Relaxed surfaces of NiCu17P9 (I-4m2)

Miller indices refer to the conventional cell with roughly a = 11.5 Å, c = 5.4 Å. A slab's termination, or an adsorbate's site, needn't be the most stable one. Unless it was free, the lattice is the bulk crystal's, which may come from another functional.

A (301) slab (68 Cu, 4 Ni and 36 P atoms), relaxed in r2SCAN with the first 54 atoms held:
108
Lattice="11.5229 0 0 5.7614 9.9789 0 0 0 25.1522" pbc="T T F"
Cu 1.943 3.336 10.238
Cu 5.761 3.326 10.231
Cu 9.58 3.336 10.238
Cu 7.686 6.655 10.228
Cu 11.523 6.656 10.206
Cu 15.36 6.655 10.228
Cu 5.761 9.956 10.242
Cu 9.599 9.977 10.234
Cu 13.447 9.977 10.234
P 5.761 1.108 10.944
P 1.919 1.11 11.014
P 9.604 1.11 11.014
P 11.523 4.435 11.015
P 3.899 4.469 11.039
P 7.624 4.469 11.039
P 5.761 7.694 11.039
P 9.604 7.761 11.017
P 13.442 7.761 11.017
Cu 3.845 2.22 11.796
Cu 7.678 2.22 11.796
Cu 11.523 2.225 11.81
Ni 5.761 5.544 11.799
Cu 9.598 5.534 11.792
Cu 13.448 5.534 11.792
Cu 7.678 8.868 11.803
Cu 11.523 8.883 11.803
Cu 15.368 8.868 11.803
Cu 5.761 1.112 13.342
Cu 1.924 1.111 13.364
Cu 9.599 1.111 13.364
Cu 3.837 4.433 13.37
Cu 7.686 4.433 13.37
Cu 11.523 4.412 13.379
Cu 5.761 7.761 13.367
Cu 9.58 7.771 13.374
Cu 13.466 7.771 13.374
P 5.761 5.543 14.08
P 3.842 2.217 14.153
P 7.68 2.217 14.153
P 11.523 2.15 14.175
P 9.604 5.545 14.15
P 13.442 5.545 14.15
P 7.624 8.904 14.176
P 11.523 8.87 14.151
P 15.422 8.904 14.176
Ni 0 0 14.935
Cu 5.761 3.339 14.939
Cu 9.606 3.324 14.939
Cu 13.439 3.324 14.939
Cu 3.845 6.655 14.932
Cu 7.678 6.655 14.932
Cu 11.523 6.66 14.946
Cu 9.598 9.969 14.928
Cu 13.448 9.969 14.928
Cu 9.605 5.538 7.448
Cu 13.441 5.538 7.448
Cu 3.838 2.217 7.494
Cu 7.685 2.217 7.494
Cu 11.523 2.219 7.486
Cu 5.761 5.514 7.518
Cu 7.704 8.876 7.513
Cu 11.523 8.86 7.48
Cu 15.341 8.876 7.513
P 1.928 3.325 7.814
P 9.595 3.325 7.814
P 3.847 6.648 7.798
P 7.675 6.648 7.798
P 11.523 6.649 7.787
P 5.761 9.965 7.805
P 3.877 0.017 7.896
P 7.646 0.017 7.896
P 5.761 3.283 7.891
Ni 5.761 1.102 8.638
Cu 1.907 1.109 8.668
Cu 9.616 1.109 8.668
Cu 3.82 4.443 8.682
Cu 7.703 4.443 8.682
Cu 11.523 4.438 8.67
Cu 9.602 7.737 8.667
Cu 13.444 7.737 8.667
Cu 5.761 7.763 8.693
Cu 5.761 5.546 16.447
Cu 3.821 2.225 16.504
Cu 7.702 2.225 16.504
Cu 11.523 2.213 16.504
Cu 9.59 5.556 16.499
Cu 13.456 5.556 16.499
Cu 7.696 8.871 16.509
Cu 11.523 8.856 16.503
Cu 15.35 8.871 16.509
P 11.523 0.004 17.222
P 5.761 3.338 17.345
P 3.844 6.648 17.348
P 7.679 6.648 17.348
P 3.837 0.006 17.357
P 7.685 0.006 17.357
P 9.649 3.358 17.363
P 13.397 3.358 17.363
P 11.523 6.594 17.366
Ni 11.523 4.435 17.592
Cu 1.916 1.121 17.702
Cu 5.761 1.115 17.675
Cu 9.607 1.121 17.702
Cu 3.836 4.429 17.687
Cu 7.686 4.429 17.687
Cu 5.761 7.766 17.659
Cu 9.616 7.761 17.691
Cu 13.43 7.761 17.691

A (100) slab (34 Cu, 2 Ni and 18 P atoms), relaxed in r2SCAN:
54
Lattice="5.4318 0 0 0 11.5229 0 0 0 23.7869" pbc="T T F"
P 4.091 1.922 6.988
P 4.091 9.6 6.988
P 4.026 5.761 7.14
Cu 2.869 0 7.306
Cu 5.308 0 7.293
Cu 2.863 3.819 7.29
Cu 5.296 3.839 7.322
Cu 2.863 7.703 7.29
Cu 5.296 7.684 7.322
P 1.363 0 9.012
Cu 2.74 1.919 8.964
Cu 5.415 1.927 8.977
P 1.396 3.887 9.008
Ni 2.696 5.761 8.979
Cu 5.423 5.761 8.997
P 1.396 7.635 9.008
Cu 2.74 9.604 8.964
Cu 5.415 9.596 8.977
Cu 0.013 0 10.946
P 4.067 1.917 10.936
Cu 5.425 3.842 10.944
P 4.019 5.761 10.867
Cu 5.425 7.68 10.944
P 4.067 9.606 10.936
Cu 2.698 0 10.973
Cu 2.705 3.832 10.954
Cu 2.705 7.691 10.954
Cu 2.709 1.919 12.843
Cu 5.421 1.93 12.833
Cu 2.729 5.761 12.841
Cu 5.414 5.761 12.814
Cu 2.709 9.604 12.843
Cu 5.421 9.593 12.833
P 1.303 0 12.92
P 1.351 3.845 12.851
P 1.351 7.678 12.851
Cu 2.708 0 14.79
Ni 5.412 0 14.808
P 4.112 1.874 14.779
Cu 0.024 3.842 14.823
Cu 2.699 3.835 14.81
P 4.079 5.761 14.774
Cu 0.024 7.681 14.823
Cu 2.699 7.688 14.81
P 4.112 9.649 14.779
Cu 0.147 1.942 16.497
Cu 2.58 1.923 16.465
Cu 0.154 5.761 16.481
Cu 2.592 5.761 16.494
Cu 0.147 9.581 16.497
Cu 2.58 9.6 16.465
P 1.311 0 16.647
P 1.375 3.839 16.799
P 1.375 7.684 16.799

A (211) slab (51 Cu, 3 Ni and 27 P atoms), relaxed in r2SCAN with the first 27 atoms held:
81
Lattice="8.5886 0 0 -2.5765 11.231 0 0 0 24.7393" pbc="T T F"
Cu 5.172 3.137 10.816
Cu 4.305 6.919 10.811
Cu 3.431 10.639 10.808
P 6.923 1.528 11.13
P 6.01 5.319 11.121
P 5.179 9.129 11.131
Ni 0 0 11.433
Cu 7.73 3.74 11.437
Cu -1.718 7.491 11.429
Cu 0.848 8.078 12.033
Cu 2.582 0.592 12.057
Cu 1.699 4.328 12.071
P 3.435 2.76 12.366
P 2.577 6.502 12.367
P 1.718 10.244 12.369
Cu 5.159 1.183 12.68
Cu 4.293 4.932 12.69
Cu 3.442 8.664 12.669
Cu 7.73 1.773 13.302
Cu 6.871 5.521 13.298
Cu 6.012 9.257 13.306
P 0.833 0.191 13.547
P -0.857 7.685 13.614
P -0.052 3.929 13.661
Cu 1.712 2.363 13.924
Cu 0.86 6.097 13.918
Cu -0.007 9.861 13.931
P 7.809 1.786 7.262
Cu 6.184 3.412 7.315
Cu 5.282 7.124 7.305
Cu 4.483 10.849 7.317
P 6.984 5.591 7.355
P 6.146 9.244 7.351
Cu 0.768 0.179 7.843
Cu -0.104 3.909 7.843
Ni -1.027 7.647 7.88
P 2.594 10.45 8.544
P 4.319 2.947 8.556
P 3.45 6.708 8.558
Cu 1.872 8.313 8.641
Cu 3.595 0.819 8.711
Cu 2.757 4.571 8.715
Cu 6.095 1.4 8.859
Cu 5.217 5.132 8.859
Cu 4.349 8.879 8.872
Cu -0.023 1.958 9.507
Cu -0.854 5.708 9.55
Cu -1.717 9.465 9.548
P -0.016 7.877 9.803
P 1.684 0.387 9.927
P 0.865 4.133 9.887
Cu 2.567 2.55 10.201
Cu 1.702 6.314 10.207
Cu 0.854 10.037 10.198
Cu 4.302 2.959 14.519
Cu 3.472 6.699 14.521
Cu 2.617 10.462 14.518
P 6.028 1.43 14.872
P 5.196 5.085 14.87
P 4.295 8.867 14.864
Ni 6.858 3.54 15.179
Cu 6.037 7.298 15.226
Cu 5.179 11.038 15.22
Cu 1.641 0.376 15.84
Cu 0.822 4.135 15.85
Cu -0.064 7.864 15.878
Cu 4.127 0.942 16.02
Cu 3.288 4.698 16.037
Cu 2.404 8.437 16.029
P 2.571 2.557 16.177
P 1.721 6.303 16.19
P 0.844 10.054 16.178
Cu 6.994 1.587 16.902
Cu 6.126 5.367 16.905
Cu 5.281 9.091 16.899
P 7.646 3.725 17.285
Cu 0.714 2.14 17.416
Cu -0.143 5.875 17.425
Cu -0.998 9.624 17.437
P 5.956 11.22 17.449
P 6.806 7.472 17.466

A (411) slab (85 Cu, 5 Ni and 45 P atoms), relaxed in r2SCAN with the first 45 atoms held:
135
Lattice="11.5227 0 0 1.9207 12.5933 0 0 0 26.1578" pbc="T T F"
Cu 1.921 10.833 11.22
Cu 5.759 10.831 11.191
Cu 9.605 10.861 11.217
P 3.841 0.584 11.425
P 11.523 0.568 11.354
P 7.681 0.657 11.429
Cu 3.845 2.932 11.633
Ni 7.682 2.929 11.63
Cu 11.519 2.926 11.627
Cu 3.841 7.618 12.04
Cu 7.662 7.602 12.055
Cu 11.543 7.606 12.058
P 3.843 9.959 12.252
P 7.682 9.957 12.251
P 11.521 9.956 12.25
Cu 3.83 12.307 12.46
Cu 7.693 12.297 12.452
Cu 11.523 12.304 12.454
Cu 1.917 4.39 12.87
Cu 5.762 4.393 12.873
Cu 9.606 4.396 12.875
P 1.979 6.709 13.111
P 5.703 6.71 13.111
P 9.602 6.737 13.078
Cu 1.921 9.075 13.291
Cu 5.768 9.069 13.282
Cu 9.596 9.085 13.296
Cu 3.844 1.197 13.702
Cu 7.682 1.168 13.705
Cu 11.52 1.167 13.676
P 7.682 3.496 13.839
P 11.523 3.513 13.91
P 3.841 3.585 13.915
Ni 3.841 5.857 14.115
Cu 7.678 5.854 14.112
Cu 11.527 5.86 14.118
Cu 3.821 10.531 14.54
Cu 7.702 10.535 14.543
Cu 11.523 10.547 14.525
P 1.921 0.293 14.736
P 5.76 0.292 14.735
P 9.604 0.294 14.737
Cu 1.931 2.633 14.937
Cu 5.762 2.639 14.939
Cu 9.592 2.643 14.945
P 4.152 4.298 7.018
P 11.376 4.324 7.036
P 7.603 4.281 7.237
Cu 7.744 2.002 7.528
Cu 3.732 2.14 7.674
Cu 1.987 3.904 7.724
Cu 11.632 2.227 7.79
Cu 3.294 6.165 7.82
P 5.758 0.92 7.934
Cu 12.323 6.134 7.85
P 1.897 0.906 8.051
P 9.682 0.974 8.064
Cu 9.553 3.539 8.107
Cu 5.878 5.66 8.144
Cu 5.817 3.221 8.311
Cu 3.843 11.27 8.254
Cu 7.686 11.28 8.306
Cu 11.521 11.31 8.315
P 5.758 10.276 8.847
Cu 1.941 8.029 8.927
P 1.92 10.338 8.931
P 9.613 10.263 8.867
Cu 5.751 8.015 9.016
Ni 0.016 0.086 9.055
Cu 3.841 0.078 9.098
Cu 7.679 0.06 9.12
Cu 9.576 7.998 9.149
Cu 3.857 4.361 9.501
Cu 11.501 4.442 9.497
Cu 7.721 4.619 9.555
P 7.636 6.966 9.662
P 11.517 7.015 9.732
P 3.852 7.047 9.767
Cu 3.844 9.388 9.943
Cu 7.664 9.37 9.958
Cu 11.534 9.368 9.951
Cu 1.921 1.439 10.33
Cu 5.769 1.422 10.272
Cu 9.597 1.429 10.337
P 1.916 3.797 10.612
P 9.559 3.755 10.639
P 5.82 3.741 10.683
Cu 9.59 6.081 10.804
Cu 1.891 6.113 10.86
Cu 5.774 6.094 10.86
Cu 1.902 7.346 15.299
Cu 5.78 7.366 15.333
Cu 9.615 7.363 15.342
P 1.862 9.66 15.546
P 5.755 9.672 15.515
P 9.657 9.659 15.573
Cu 1.919 12.049 15.898
Cu 5.779 12.014 15.92
Cu 9.592 12.033 15.882
Cu 3.846 4.063 16.228
Cu 7.661 4.094 16.173
Cu 11.538 4.089 16.204
P 3.827 6.37 16.293
P 7.705 6.477 16.473
P 11.555 6.563 16.539
Ni 11.505 8.809 16.565
Cu 7.672 9.056 16.654
Cu 3.845 9.288 16.714
Cu 9.572 0.799 17.044
Cu 5.734 0.852 17.033
Cu 9.634 5.467 17.017
Cu 1.945 0.777 17.072
Cu 1.92 5.454 17.135
Cu 5.759 5.475 17.232
P 1.921 3.186 17.282
P 5.767 3.2 17.296
P 9.577 3.215 17.283
Cu 11.51 2.176 17.84
Cu 3.832 2.187 17.935
Cu 7.679 2.153 17.883
Cu 1.831 10.269 17.876
Cu 1.869 7.827 17.956
Cu 9.647 9.984 17.96
Cu 4.391 7.344 18.208
Ni 7.557 11.267 18.176
P 9.467 12.47 18.212
P 1.914 12.555 18.238
Cu 6.874 7.423 18.328
P 5.791 12.537 18.26
Cu 5.671 9.64 18.449
Cu 3.905 11.348 18.544
Cu 11.444 11.485 18.662
P 11.563 9.144 18.784
P 7.806 9.297 19.092
P 3.53 9.15 19.158
